CaAg2SiTe4 (I-42m)

CaAg2SiTe4 was derived from MgAg2SiTe4 (I-42m; itself a constructed crystal) by replacing Mg by Ca.

Method
We optimised the atoms and lattice with plane-wave r2SCAN, keeping the symmetry. We then ran the hybrid HSE06 on the result. For comparison we relaxed it with PBEsol.

Computing times, on virtual CPUs of a shared AMD EPYC server
Method | k-points | One run
r2SCAN | 5×5×5 | 1.7 min on 1 CPU
PBEsol | 5×5×5 | 51 s on 1 CPU
HSE06 | 3×3×3 | 49 s on 2 CPUs
PBEsol0 | 3×3×3 | 83 s on 2 CPUs
One run is the wall time to compute the 8-atom cell from scratch, at fixed geometry with those k-points, plus any analysis of its bands, orbitals and charges, which differs between methods.

A machine-learned potential finds that this structure, once disturbed, distorts and gains at least 14 meV per atom. Spin-orbit coupling is left out of the properties listed below, though the crystal holds Te.

Structure
The crystal is tetragonal (I-42m). Its primitive cell in extended XYZ format, in Å:
8
Lattice="-3.3845 3.3845 5.7724 3.3845 -3.3845 5.7724 3.3845 3.3845 -5.7724" pbc="T T T"
Ca 0 0 0
Si 0 0 5.772
Ag 3.384 0 2.886
Ag 0 3.384 2.886
Te 1.445 -1.445 4.293
Te 1.94 1.94 1.48
Te -1.445 1.445 4.293
Te 1.445 1.445 7.252

Ca has 4 Te at 3.12 Å; Si has 4 Te at 2.52 Å; Ag has 4 Te at 2.80 Å.

Properties
Property | Method and value
Band gap (eV) | r2SCAN gives 1.49, HSE06 gives 1.92, PBEsol gives 1.04
Formation energy (eV/atom) | r2SCAN gives −0.502, PBEsol gives −0.371
Volume per atom (Å³) | r2SCAN gives 33.06, PBEsol gives 31.85
Harmonic-mean electron mass (m_e) | r2SCAN gives 0.228, PBEsol gives 0.162
Harmonic-mean hole mass (m_e) | r2SCAN gives 0.45, PBEsol gives 0.40

In r2SCAN the gap is indirect; the valence edge is mainly Te p. The hybrid PBEsol0 in a DFT program disagrees on the band gap, giving 2.46 eV.

Stability
At 0 K, PBEsol finds a vibration that is very soft or unstable.